Relaxed structures from a DFT study of these cases:
- a 2-atom Cu cluster on fluorinated α-Al2O3(0001), with 15.3 bridging F per nm²
- a single Cu adatom on fluorinated α-Al2O3(0001), with 15.3 bridging F per nm²
- a 3-atom Cu cluster on fluorinated α-Al2O3(0001), with 15.3 bridging F per nm²
- a 4-atom Cu cluster on fluorinated α-Al2O3(0001), with 15.3 bridging F per nm²
- a 5-atom Cu cluster on fluorinated α-Al2O3(0001), with 15.3 bridging F per nm²
- a 6-atom Cu cluster on fluorinated α-Al2O3(0001), with 15.3 bridging F per nm²

They can include metastable forms and reference structures, such as a clean host or a free molecule. Learned potentials proposed many of the starting structures, and made any amorphous part.

A slab (Al42Cu5F42O42, net moment 1 μB), relaxed in rev-vdW-DF2 with the first 28 atoms held:
131
Lattice="12.5758 0 0 -6.2879 10.891 0 0 0 24.8" pbc="T T F"
F 10.911 0.64 2
F 1.388 1.123 2
F 3.873 1.349 2
F 6.419 2.195 2
F 9.472 2.679 2
F -0.618 2.905 2
F 1.928 3.751 2
F 4.981 4.235 2
F 7.466 4.461 2
F -2.564 5.307 2
F 0.489 5.791 2
F 2.975 6.017 2
F 5.521 6.863 2
F -4.002 7.347 2
F -1.516 7.573 2
F 1.03 8.419 2
F 4.082 8.903 2
F 6.568 9.129 2
F -3.462 9.975 2
F -0.409 10.458 2
F 2.077 10.684 2
Al 5.39 1.037 2.824
Al 0.899 2.593 2.824
Al 8.984 4.149 2.824
Al 4.492 5.705 2.824
Al 0.001 7.261 2.824
Al -4.49 8.817 2.824
Al 3.594 10.373 2.824
Al 2.696 0.518 3.177
Al 10.779 2.073 3.176
Al 6.289 3.63 3.176
Al 1.798 5.186 3.175
Al -2.695 6.743 3.177
Al 5.391 8.299 3.176
Al 0.899 9.854 3.177
O 4.279 0.077 4.09
O 6.778 0.556 4.09
O 9.604 0.924 4.09
O -0.212 1.633 4.091
O 2.286 2.112 4.09
O 5.114 2.48 4.089
O 7.873 3.188 4.09
O 10.371 3.666 4.089
O 0.622 4.037 4.09
O 3.381 4.744 4.09
O 5.88 5.223 4.09
O 8.707 5.591 4.09
O -1.109 6.299 4.092
O 1.388 6.777 4.093
O 4.216 7.148 4.088
O 6.975 7.856 4.089
O -3.102 8.335 4.09
O -0.276 8.703 4.091
O 2.482 9.412 4.09
O 4.981 9.891 4.09
O -4.768 10.259 4.09
Al 0 -0.001 4.921
Al 8.085 1.555 4.919
Al 3.595 3.111 4.917
Al -0.899 4.665 4.911
Al 7.188 6.225 4.919
Al 2.697 7.781 4.917
Al -1.796 9.336 4.92
Al 5.391 1.038 5.458
Al 0.898 2.59 5.455
Al 8.98 4.149 5.456
Al 4.498 5.705 5.454
Al 0 7.262 5.459
Al -4.492 8.818 5.458
Al 3.593 10.373 5.458
O 8.358 0.112 6.286
O 11.188 0.484 6.284
O 1.113 0.959 6.284
O 3.867 1.669 6.284
O 6.697 2.042 6.286
O 9.198 2.516 6.284
O -0.622 3.227 6.289
O 2.201 3.598 6.285
O 4.706 4.072 6.285
O 7.46 4.78 6.286
O -2.287 5.156 6.281
O 0.218 5.622 6.297
O 2.974 6.34 6.277
O 5.8 6.709 6.285
O 8.3 7.184 6.285
O -1.521 7.891 6.287
O 1.308 8.263 6.287
O 3.808 8.74 6.286
O 6.562 9.447 6.286
O -3.183 9.82 6.285
O -0.682 10.295 6.286
Al 2.694 0.518 7.216
Al 10.777 2.071 7.215
Al 6.289 3.631 7.218
Al 1.813 5.196 7.187
Al -2.698 6.748 7.218
Al 5.39 8.299 7.218
Al 0.898 9.855 7.218
Al 0.001 -0.001 7.542
Al 8.084 1.556 7.54
Al 3.597 3.109 7.539
Al -0.919 4.67 7.525
Al 7.186 6.224 7.54
Al 2.695 7.783 7.54
Al -1.796 9.339 7.541
F 7.039 0.406 8.379
F 9.604 1.226 8.378
F -0.473 1.486 8.37
F 2.54 1.965 8.37
F 5.113 2.784 8.38
F 7.612 3.037 8.379
F -1.95 3.519 8.373
F 0.61 4.329 8.408
F 3.112 4.598 8.364
F 6.141 5.073 8.379
F 8.707 5.895 8.377
F -1.371 6.146 8.378
F 1.647 6.618 8.367
F 4.212 7.447 8.378
F 6.711 7.704 8.379
F -2.84 8.187 8.38
F -0.278 9.006 8.379
F 2.218 9.258 8.382
F 5.241 9.74 8.379
F -4.767 10.56 8.377
F -2.271 10.82 8.377
Cu 0.866 3.818 10.523
Cu -0.769 2.57 11.786
Cu 2.802 4.22 11.905
Cu 1.583 2.159 12.002
Cu 0.556 4.321 12.753

A slab (Al42Cu6F42O42), relaxed in r2SCAN+rVV10 with the first 28 atoms held:
132
Lattice="12.5758 0 0 -6.2879 10.891 0 0 0 24.8" pbc="T T F"
F 10.911 0.64 2
F 1.388 1.123 2
F 3.873 1.349 2
F 6.419 2.195 2
F 9.472 2.679 2
F -0.618 2.905 2
F 1.928 3.751 2
F 4.981 4.235 2
F 7.466 4.461 2
F -2.564 5.307 2
F 0.489 5.791 2
F 2.975 6.017 2
F 5.521 6.863 2
F -4.002 7.347 2
F -1.516 7.573 2
F 1.03 8.419 2
F 4.082 8.903 2
F 6.568 9.129 2
F -3.462 9.975 2
F -0.409 10.458 2
F 2.077 10.684 2
Al 5.39 1.037 2.824
Al 0.899 2.593 2.824
Al 8.984 4.149 2.824
Al 4.492 5.705 2.824
Al 0.001 7.261 2.824
Al -4.49 8.817 2.824
Al 3.594 10.373 2.824
Al 2.696 0.519 3.15
Al 10.78 2.075 3.151
Al 6.289 3.63 3.151
Al 1.797 5.186 3.151
Al -2.694 6.742 3.15
Al 5.39 8.298 3.15
Al 0.9 9.854 3.151
O 4.28 0.076 4.067
O 6.778 0.556 4.067
O 9.605 0.924 4.067
O -0.211 1.632 4.066
O 2.286 2.111 4.066
O 5.114 2.479 4.066
O 7.873 3.188 4.067
O 10.371 3.668 4.066
O 0.622 4.035 4.066
O 3.382 4.744 4.066
O 5.88 5.224 4.066
O 8.707 5.591 4.066
O -1.11 6.301 4.066
O 1.388 6.78 4.066
O 4.216 7.147 4.066
O 6.975 7.856 4.067
O -3.104 8.335 4.066
O -0.276 8.703 4.066
O 2.484 9.412 4.067
O 4.981 9.891 4.067
O -4.767 10.258 4.066
Al 0.001 0 4.88
Al 8.085 1.556 4.883
Al 3.594 3.112 4.88
Al -0.898 4.668 4.882
Al 7.187 6.223 4.881
Al 2.696 7.78 4.883
Al -1.795 9.335 4.88
Al 5.392 1.038 5.426
Al 0.898 2.594 5.425
Al 8.984 4.149 5.426
Al 4.493 5.705 5.425
Al 0.001 7.262 5.425
Al -4.491 8.816 5.424
Al 3.593 10.373 5.426
O 8.362 0.114 6.243
O 11.189 0.482 6.244
O 1.112 0.96 6.242
O 3.871 1.668 6.243
O 6.698 2.038 6.243
O 9.197 2.517 6.243
O -0.623 3.224 6.241
O 2.209 3.592 6.238
O 4.708 4.071 6.24
O 7.464 4.781 6.243
O -2.286 5.149 6.243
O 0.211 5.628 6.237
O 2.973 6.34 6.238
O 5.8 6.705 6.242
O 8.298 7.185 6.242
O -1.52 7.894 6.242
O 1.308 8.264 6.241
O 3.807 8.741 6.244
O 6.566 9.448 6.243
O -3.184 9.816 6.242
O -0.685 10.296 6.243
Al 2.696 0.516 7.157
Al 10.78 2.076 7.167
Al 6.289 3.63 7.167
Al 1.797 5.188 7.158
Al -2.695 6.743 7.161
Al 5.39 8.298 7.163
Al 0.9 9.854 7.168
Al 0 0 7.475
Al 8.086 1.556 7.479
Al 3.596 3.115 7.477
Al -0.896 4.668 7.48
Al 7.187 6.222 7.476
Al 2.694 7.778 7.481
Al -1.794 9.335 7.477
F 7.055 0.402 8.314
F 9.602 1.241 8.314
F -0.481 1.469 8.315
F 2.562 1.954 8.31
F 5.109 2.797 8.314
F 7.601 3.026 8.313
F -1.927 3.513 8.315
F 0.625 4.341 8.293
F 3.118 4.594 8.294
F 6.157 5.069 8.314
F 8.703 5.911 8.314
F -1.383 6.143 8.307
F 1.651 6.625 8.297
F 4.214 7.464 8.312
F 6.701 7.691 8.316
F -2.824 8.181 8.316
F -0.281 9.02 8.314
F 2.211 9.249 8.315
F 5.261 9.735 8.315
F -4.773 10.581 8.318
F -2.284 10.804 8.314
Cu 1.785 2.467 11.025
Cu 0.509 4.359 11.315
Cu 2.87 4.481 11.297
Cu -0.709 6.312 11.319
Cu 3.883 6.549 11.321
Cu 1.585 6.467 11.386

A slab (Al42Cu6F42O42), relaxed in r2SCAN+rVV10 with the first 28 atoms held:
132
Lattice="12.5758 0 0 -6.2879 10.891 0 0 0 24.8" pbc="T T F"
F 10.911 0.64 2
F 1.388 1.123 2
F 3.873 1.349 2
F 6.419 2.195 2
F 9.472 2.679 2
F -0.618 2.905 2
F 1.928 3.751 2
F 4.981 4.235 2
F 7.466 4.461 2
F -2.564 5.307 2
F 0.489 5.791 2
F 2.975 6.017 2
F 5.521 6.863 2
F -4.002 7.347 2
F -1.516 7.573 2
F 1.03 8.419 2
F 4.082 8.903 2
F 6.568 9.129 2
F -3.462 9.975 2
F -0.409 10.458 2
F 2.077 10.684 2
Al 5.39 1.037 2.824
Al 0.899 2.593 2.824
Al 8.984 4.149 2.824
Al 4.492 5.705 2.824
Al 0.001 7.261 2.824
Al -4.49 8.817 2.824
Al 3.594 10.373 2.824
Al 2.696 0.519 3.153
Al 10.78 2.076 3.152
Al 6.289 3.63 3.152
Al 1.797 5.186 3.152
Al -2.694 6.742 3.152
Al 5.39 8.298 3.151
Al 0.899 9.854 3.152
O 4.28 0.075 4.065
O 6.779 0.557 4.065
O 9.605 0.924 4.066
O -0.212 1.632 4.065
O 2.287 2.112 4.065
O 5.113 2.479 4.065
O 7.873 3.188 4.065
O 10.372 3.669 4.065
O 0.621 4.036 4.065
O 3.382 4.743 4.065
O 5.88 5.223 4.063
O 8.706 5.592 4.064
O -1.109 6.299 4.065
O 1.389 6.78 4.064
O 4.214 7.148 4.065
O 6.974 7.856 4.067
O -3.103 8.336 4.065
O -0.276 8.703 4.065
O 2.484 9.411 4.065
O 4.983 9.892 4.065
O -4.769 10.258 4.067
Al 0 0.003 4.877
Al 8.085 1.557 4.882
Al 3.594 3.11 4.883
Al -0.897 4.668 4.883
Al 7.188 6.222 4.88
Al 2.694 7.779 4.88
Al -1.795 9.335 4.882
Al 5.391 1.039 5.425
Al 0.9 2.596 5.425
Al 8.985 4.149 5.426
Al 4.49 5.7 5.422
Al 0.001 7.26 5.425
Al -4.49 8.817 5.426
Al 3.593 10.375 5.423
O 8.361 0.114 6.239
O 11.191 0.479 6.244
O 1.117 0.961 6.237
O 3.872 1.669 6.241
O 6.698 2.038 6.242
O 9.197 2.517 6.24
O -0.621 3.226 6.24
O 2.207 3.594 6.241
O 4.707 4.072 6.241
O 7.464 4.78 6.241
O -2.285 5.151 6.241
O 0.215 5.629 6.241
O 2.974 6.338 6.241
O 5.8 6.7 6.234
O 8.298 7.185 6.241
O -1.519 7.893 6.241
O 1.31 8.261 6.239
O 3.81 8.743 6.241
O 6.561 9.45 6.25
O -3.183 9.818 6.242
O -0.685 10.297 6.24
Al 5.393 8.282 7.133
Al 2.702 0.519 7.165
Al 10.78 2.079 7.163
Al 6.289 3.63 7.164
Al 1.797 5.186 7.166
Al -2.692 6.742 7.164
Al 0.897 9.856 7.154
Al 0.014 0.018 7.47
Al 8.086 1.557 7.479
Al 3.594 3.113 7.479
Al -0.897 4.668 7.48
Al 7.191 6.221 7.477
Al 2.695 7.776 7.478
Al -1.795 9.334 7.478
F 7.057 0.399 8.309
F 9.604 1.239 8.303
F -0.48 1.478 8.3
F 2.565 1.955 8.307
F 5.111 2.798 8.309
F 7.601 3.026 8.309
F -1.93 3.514 8.307
F 0.619 4.353 8.307
F 3.11 4.583 8.307
F 6.157 5.071 8.307
F 8.703 5.913 8.312
F -1.383 6.139 8.309
F 1.666 6.625 8.308
F 4.221 7.472 8.298
F 6.698 7.701 8.295
F -2.825 8.18 8.309
F -0.277 9.022 8.307
F 2.212 9.255 8.3
F 5.251 9.746 8.322
F -4.77 10.574 8.305
F -2.278 10.804 8.309
Cu 4.845 9.684 10.439
Cu 2.585 9.923 11.17
Cu 10.498 0.746 11.639
Cu 6.18 8.292 11.823
Cu 6.308 10.69 12.009
Cu 4.304 9.394 12.624

A slab (Al42Cu6F42O42), relaxed in r2SCAN+rVV10 with the first 28 atoms held:
132
Lattice="12.5758 0 0 -6.2879 10.891 0 0 0 24.8" pbc="T T F"
F 10.911 0.64 2
F 1.388 1.123 2
F 3.873 1.349 2
F 6.419 2.195 2
F 9.472 2.679 2
F -0.618 2.905 2
F 1.928 3.751 2
F 4.981 4.235 2
F 7.466 4.461 2
F -2.564 5.307 2
F 0.489 5.791 2
F 2.975 6.017 2
F 5.521 6.863 2
F -4.002 7.347 2
F -1.516 7.573 2
F 1.03 8.419 2
F 4.082 8.903 2
F 6.568 9.129 2
F -3.462 9.975 2
F -0.409 10.458 2
F 2.077 10.684 2
Al 5.39 1.037 2.824
Al 0.899 2.593 2.824
Al 8.984 4.149 2.824
Al 4.492 5.705 2.824
Al 0.001 7.261 2.824
Al -4.49 8.817 2.824
Al 3.594 10.373 2.824
Al 2.696 0.519 3.153
Al 10.78 2.075 3.152
Al 6.289 3.631 3.152
Al 1.797 5.186 3.152
Al -2.694 6.742 3.152
Al 5.391 8.298 3.152
Al 0.899 9.854 3.152
O 4.28 0.076 4.066
O 6.778 0.556 4.066
O 9.605 0.924 4.066
O -0.212 1.632 4.066
O 2.287 2.112 4.066
O 5.114 2.48 4.066
O 7.873 3.188 4.066
O 10.371 3.667 4.065
O 0.622 4.035 4.066
O 3.381 4.744 4.066
O 5.879 5.224 4.066
O 8.706 5.591 4.066
O -1.109 6.3 4.065
O 1.389 6.78 4.065
O 4.215 7.148 4.066
O 6.974 7.856 4.065
O -3.103 8.336 4.065
O -0.275 8.704 4.066
O 2.484 9.412 4.066
O 4.981 9.892 4.066
O -4.768 10.259 4.066
Al 0.001 0 4.881
Al 8.085 1.556 4.881
Al 3.594 3.112 4.882
Al -0.898 4.667 4.882
Al 7.187 6.224 4.882
Al 2.696 7.779 4.88
Al -1.795 9.335 4.882
Al 5.39 1.038 5.426
Al 0.9 2.593 5.426
Al 8.983 4.149 5.425
Al 4.493 5.704 5.426
Al 0.001 7.26 5.425
Al -4.49 8.817 5.425
Al 3.594 10.372 5.424
O 8.362 0.113 6.242
O 11.188 0.482 6.242
O 1.113 0.961 6.243
O 3.87 1.669 6.242
O 6.697 2.038 6.243
O 9.197 2.516 6.241
O -0.62 3.224 6.243
O 2.206 3.594 6.242
O 4.706 4.072 6.242
O 7.461 4.779 6.24
O -2.283 5.148 6.238
O 0.217 5.627 6.24
O 2.972 6.336 6.243
O 5.798 6.706 6.243
O 8.297 7.184 6.238
O -1.519 7.894 6.238
O 1.309 8.262 6.241
O 3.807 8.741 6.242
O 6.564 9.449 6.241
O -3.184 9.82 6.241
O -0.683 10.297 6.243
Al 2.696 0.519 7.166
Al 10.781 2.073 7.159
Al 6.289 3.631 7.165
Al 1.797 5.186 7.165
Al -2.694 6.742 7.156
Al 5.389 8.299 7.159
Al 0.9 9.855 7.159
Al 0.002 0 7.476
Al 8.085 1.557 7.476
Al 3.594 3.112 7.477
Al -0.897 4.67 7.479
Al 7.189 6.222 7.479
Al 2.695 7.778 7.476
Al -1.798 9.334 7.479
F 7.058 0.4 8.313
F 9.599 1.244 8.313
F -0.487 1.467 8.313
F 2.565 1.957 8.312
F 5.109 2.798 8.312
F 7.6 3.024 8.313
F -1.929 3.51 8.307
F 0.617 4.354 8.313
F 3.108 4.58 8.312
F 6.158 5.069 8.312
F 8.71 5.894 8.293
F -1.373 6.151 8.292
F 1.667 6.625 8.313
F 4.21 7.468 8.313
F 6.701 7.696 8.307
F -2.842 8.181 8.292
F -0.278 9.02 8.308
F 2.209 9.246 8.313
F 5.262 9.736 8.314
F -4.773 10.577 8.313
F -2.28 10.804 8.313
Cu -2.122 4.149 11.289
Cu 8.874 5.818 11.349
Cu -1.4 6.329 11.349
Cu 7.346 7.533 11.291
Cu -2.994 8.066 11.349
Cu -0.745 8.532 11.291

A slab (Al42Cu6F42O42), relaxed in r2SCAN+rVV10 with the first 28 atoms held:
132
Lattice="12.5758 0 0 -6.2879 10.891 0 0 0 24.8" pbc="T T F"
F 10.911 0.64 2
F 1.388 1.123 2
F 3.873 1.349 2
F 6.419 2.195 2
F 9.472 2.679 2
F -0.618 2.905 2
F 1.928 3.751 2
F 4.981 4.235 2
F 7.466 4.461 2
F -2.564 5.307 2
F 0.489 5.791 2
F 2.975 6.017 2
F 5.521 6.863 2
F -4.002 7.347 2
F -1.516 7.573 2
F 1.03 8.419 2
F 4.082 8.903 2
F 6.568 9.129 2
F -3.462 9.975 2
F -0.409 10.458 2
F 2.077 10.684 2
Al 5.39 1.037 2.824
Al 0.899 2.593 2.824
Al 8.984 4.149 2.824
Al 4.492 5.705 2.824
Al 0.001 7.261 2.824
Al -4.49 8.817 2.824
Al 3.594 10.373 2.824
Al 2.696 0.519 3.152
Al 10.78 2.075 3.152
Al 6.289 3.63 3.152
Al 1.797 5.186 3.152
Al -2.694 6.742 3.151
Al 5.39 8.298 3.151
Al 0.9 9.854 3.152
O 4.28 0.075 4.065
O 6.778 0.556 4.066
O 9.605 0.924 4.066
O -0.211 1.632 4.065
O 2.287 2.111 4.064
O 5.113 2.479 4.065
O 7.873 3.188 4.066
O 10.371 3.669 4.065
O 0.621 4.035 4.064
O 3.382 4.744 4.064
O 5.88 5.224 4.065
O 8.706 5.592 4.065
O -1.111 6.3 4.064
O 1.389 6.78 4.064
O 4.216 7.148 4.065
O 6.975 7.855 4.065
O -3.103 8.336 4.065
O -0.277 8.704 4.065
O 2.484 9.411 4.065
O 4.982 9.892 4.065
O -4.768 10.259 4.065
Al 0.001 0 4.88
Al 8.085 1.556 4.882
Al 3.593 3.112 4.88
Al -0.898 4.668 4.882
Al 7.187 6.223 4.88
Al 2.696 7.779 4.882
Al -1.795 9.335 4.88
Al 5.391 1.038 5.425
Al 0.898 2.594 5.425
Al 8.984 4.148 5.425
Al 4.493 5.705 5.425
Al 0.001 7.262 5.425
Al -4.491 8.816 5.423
Al 3.593 10.373 5.426
O 8.361 0.113 6.242
O 11.189 0.482 6.242
O 1.113 0.96 6.241
O 3.871 1.668 6.242
O 6.697 2.038 6.242
O 9.197 2.517 6.242
O -0.623 3.223 6.24
O 2.208 3.592 6.237
O 4.708 4.072 6.239
O 7.463 4.781 6.242
O -2.287 5.15 6.242
O 0.212 5.628 6.236
O 2.972 6.339 6.237
O 5.8 6.706 6.241
O 8.298 7.185 6.241
O -1.52 7.893 6.24
O 1.307 8.264 6.24
O 3.808 8.741 6.243
O 6.566 9.448 6.242
O -3.185 9.817 6.241
O -0.685 10.296 6.242
Al 2.696 0.516 7.155
Al 10.78 2.076 7.164
Al 6.289 3.63 7.164
Al 1.797 5.187 7.156
Al -2.695 6.742 7.158
Al 5.391 8.298 7.16
Al 0.9 9.854 7.164
Al 0 0 7.474
Al 8.086 1.556 7.477
Al 3.595 3.115 7.476
Al -0.897 4.668 7.478
Al 7.187 6.222 7.475
Al 2.694 7.778 7.479
Al -1.794 9.335 7.475
F 7.056 0.401 8.31
F 9.601 1.243 8.31
F -0.484 1.468 8.312
F 2.562 1.954 8.306
F 5.108 2.798 8.31
F 7.599 3.025 8.31
F -1.927 3.513 8.311
F 0.625 4.341 8.29
F 3.118 4.594 8.291
F 6.159 5.069 8.312
F 8.702 5.913 8.312
F -1.384 6.142 8.304
F 1.652 6.625 8.294
F 4.213 7.465 8.308
F 6.7 7.69 8.312
F -2.823 8.18 8.312
F -0.282 9.022 8.312
F 2.21 9.248 8.311
F 5.263 9.735 8.312
F -4.774 10.581 8.313
F -2.285 10.802 8.311
Cu 1.808 2.477 11.084
Cu 0.528 4.368 11.348
Cu 2.884 4.496 11.33
Cu -0.697 6.314 11.32
Cu 3.891 6.564 11.322
Cu 1.595 6.474 11.393

A slab (Al42Cu6F42O42), relaxed in r2SCAN+rVV10 with the first 28 atoms held:
132
Lattice="12.5758 0 0 -6.2879 10.891 0 0 0 24.8" pbc="T T F"
F 10.911 0.64 2
F 1.388 1.123 2
F 3.873 1.349 2
F 6.419 2.195 2
F 9.472 2.679 2
F -0.618 2.905 2
F 1.928 3.751 2
F 4.981 4.235 2
F 7.466 4.461 2
F -2.564 5.307 2
F 0.489 5.791 2
F 2.975 6.017 2
F 5.521 6.863 2
F -4.002 7.347 2
F -1.516 7.573 2
F 1.03 8.419 2
F 4.082 8.903 2
F 6.568 9.129 2
F -3.462 9.975 2
F -0.409 10.458 2
F 2.077 10.684 2
Al 5.39 1.037 2.824
Al 0.899 2.593 2.824
Al 8.984 4.149 2.824
Al 4.492 5.705 2.824
Al 0.001 7.261 2.824
Al -4.49 8.817 2.824
Al 3.594 10.373 2.824
Al 2.696 0.519 3.152
Al 10.78 2.075 3.152
Al 6.289 3.63 3.152
Al 1.797 5.185 3.152
Al -2.694 6.742 3.152
Al 5.391 8.298 3.151
Al 0.899 9.854 3.152
O 4.28 0.076 4.065
O 6.779 0.556 4.065
O 9.604 0.923 4.066
O -0.212 1.632 4.065
O 2.287 2.112 4.065
O 5.113 2.48 4.065
O 7.873 3.188 4.066
O 10.371 3.668 4.066
O 0.621 4.035 4.066
O 3.381 4.745 4.066
O 5.879 5.224 4.066
O 8.707 5.592 4.065
O -1.109 6.3 4.066
O 1.388 6.779 4.065
O 4.214 7.148 4.066
O 6.975 7.855 4.066
O -3.102 8.336 4.065
O -0.276 8.703 4.066
O 2.484 9.411 4.067
O 4.981 9.89 4.067
O -4.767 10.26 4.064
Al 0.002 0.002 4.88
Al 8.085 1.557 4.882
Al 3.594 3.111 4.882
Al -0.898 4.667 4.883
Al 7.188 6.223 4.883
Al 2.694 7.778 4.876
Al -1.795 9.336 4.883
Al 5.389 1.038 5.425
Al 0.899 2.594 5.426
Al 8.984 4.15 5.426
Al 4.491 5.703 5.424
Al -0.002 7.26 5.425
Al -4.485 8.816 5.423
Al 3.593 10.374 5.426
O 8.362 0.113 6.243
O 11.188 0.483 6.242
O 1.112 0.963 6.242
O 3.869 1.668 6.242
O 6.697 2.038 6.24
O 9.196 2.517 6.242
O -0.621 3.225 6.243
O 2.205 3.594 6.242
O 4.703 4.071 6.239
O 7.463 4.782 6.241
O -2.285 5.15 6.241
O 0.215 5.629 6.241
O 2.974 6.339 6.246
O 5.795 6.707 6.241
O 8.297 7.185 6.241
O -1.52 7.893 6.242
O 1.306 8.264 6.239
O 3.808 8.736 6.249
O 6.569 9.454 6.232
O -3.184 9.818 6.241
O -0.685 10.297 6.242
Al 5.404 8.308 7.133
Al 2.695 0.518 7.165
Al 10.779 2.076 7.165
Al 6.287 3.628 7.16
Al 1.795 5.184 7.163
Al -2.694 6.742 7.166
Al 0.896 9.859 7.166
Al 0 0.004 7.477
Al 8.085 1.558 7.48
Al 3.594 3.11 7.479
Al -0.899 4.668 7.479
Al 7.19 6.222 7.485
Al 2.677 7.782 7.468
Al -1.797 9.335 7.48
F 7.055 0.404 8.311
F 9.6 1.242 8.311
F -0.487 1.468 8.313
F 2.563 1.957 8.311
F 5.109 2.795 8.308
F 7.598 3.029 8.308
F -1.928 3.513 8.31
F 0.617 4.353 8.311
F 3.108 4.582 8.308
F 6.143 5.069 8.296
F 8.705 5.907 8.308
F -1.381 6.139 8.309
F 1.663 6.624 8.308
F 4.208 7.454 8.325
F 6.699 7.708 8.289
F -2.827 8.181 8.31
F -0.28 9.022 8.308
F 2.213 9.249 8.308
F 5.251 9.73 8.294
F -4.775 10.575 8.309
F -2.283 10.805 8.31
Cu 4.466 7.16 10.456
Cu 5.735 5.324 11.361
Cu 3.325 5.365 11.479
Cu 6.582 7.487 11.559
Cu 4.77 9.063 11.817
Cu 4.537 6.925 12.711

A slab (Al42Cu6F42O42), relaxed in r2SCAN+rVV10 with the first 28 atoms held:
132
Lattice="12.5758 0 0 -6.2879 10.891 0 0 0 24.8" pbc="T T F"
F 10.911 0.64 2
F 1.388 1.123 2
F 3.873 1.349 2
F 6.419 2.195 2
F 9.472 2.679 2
F -0.618 2.905 2
F 1.928 3.751 2
F 4.981 4.235 2
F 7.466 4.461 2
F -2.564 5.307 2
F 0.489 5.791 2
F 2.975 6.017 2
F 5.521 6.863 2
F -4.002 7.347 2
F -1.516 7.573 2
F 1.03 8.419 2
F 4.082 8.903 2
F 6.568 9.129 2
F -3.462 9.975 2
F -0.409 10.458 2
F 2.077 10.684 2
Al 5.39 1.037 2.824
Al 0.899 2.593 2.824
Al 8.984 4.149 2.824
Al 4.492 5.705 2.824
Al 0.001 7.261 2.824
Al -4.49 8.817 2.824
Al 3.594 10.373 2.824
Al 2.695 0.519 3.153
Al 10.781 2.075 3.153
Al 6.288 3.631 3.152
Al 1.797 5.186 3.152
Al -2.694 6.742 3.152
Al 5.391 8.299 3.152
Al 0.899 9.854 3.151
O 4.28 0.077 4.066
O 6.779 0.556 4.066
O 9.604 0.923 4.067
O -0.211 1.632 4.066
O 2.287 2.112 4.065
O 5.114 2.48 4.066
O 7.872 3.189 4.065
O 10.371 3.668 4.065
O 0.622 4.035 4.065
O 3.382 4.744 4.065
O 5.88 5.224 4.066
O 8.707 5.592 4.066
O -1.11 6.299 4.066
O 1.388 6.779 4.064
O 4.215 7.148 4.065
O 6.975 7.856 4.066
O -3.103 8.335 4.065
O -0.277 8.703 4.065
O 2.482 9.412 4.068
O 4.981 9.892 4.066
O -4.767 10.259 4.066
Al 0.002 0 4.883
Al 8.084 1.559 4.877
Al 3.593 3.113 4.881
Al -0.897 4.666 4.883
Al 7.187 6.225 4.882
Al 2.696 7.778 4.88
Al -1.797 9.335 4.881
Al 5.389 1.04 5.424
Al 0.9 2.593 5.426
Al 8.985 4.152 5.425
Al 4.493 5.706 5.426
Al -0.003 7.256 5.422
Al -4.491 8.817 5.427
Al 3.595 10.373 5.427
O 8.356 0.114 6.248
O 11.19 0.482 6.241
O 1.114 0.961 6.242
O 3.87 1.67 6.241
O 6.699 2.038 6.244
O 9.2 2.518 6.238
O -0.62 3.225 6.241
O 2.206 3.596 6.241
O 4.705 4.073 6.241
O 7.463 4.782 6.24
O -2.285 5.151 6.241
O 0.214 5.628 6.242
O 2.973 6.337 6.243
O 5.799 6.707 6.242
O 8.3 7.185 6.242
O -1.519 7.893 6.242
O 1.309 8.255 6.233
O 3.807 8.741 6.242
O 6.565 9.448 6.242
O -3.182 9.818 6.241
O -0.682 10.297 6.239
Al 0.899 9.837 7.131
Al 2.696 0.52 7.165
Al 10.786 2.074 7.165
Al 6.288 3.635 7.161
Al 1.797 5.188 7.164
Al -2.694 6.742 7.166
Al 5.392 8.3 7.166
Al 0.003 0 7.481
Al 8.098 1.571 7.471
Al 3.591 3.113 7.476
Al -0.898 4.667 7.48
Al 7.188 6.225 7.479
Al 2.699 7.78 7.479
Al -1.799 9.334 7.479
F 7.035 0.41 8.314
F 9.602 1.234 8.302
F -0.481 1.47 8.31
F 2.567 1.957 8.312
F 5.109 2.799 8.308
F 7.604 3.034 8.303
F -1.929 3.511 8.308
F 0.618 4.355 8.311
F 3.11 4.583 8.31
F 6.156 5.07 8.309
F 8.703 5.907 8.309
F -1.382 6.137 8.31
F 1.665 6.629 8.31
F 4.21 7.469 8.314
F 6.702 7.694 8.311
F -2.825 8.18 8.311
F -0.273 9.024 8.299
F 2.203 9.259 8.295
F 5.259 9.737 8.31
F -4.768 10.575 8.309
F -2.272 10.81 8.305
Cu 6.681 0.39 10.45
Cu 5.268 2.064 11.344
Cu 7.659 2.25 11.608
Cu 0.582 9.336 11.774
Cu 8.598 0.129 11.858
Cu 6.356 0.52 12.692
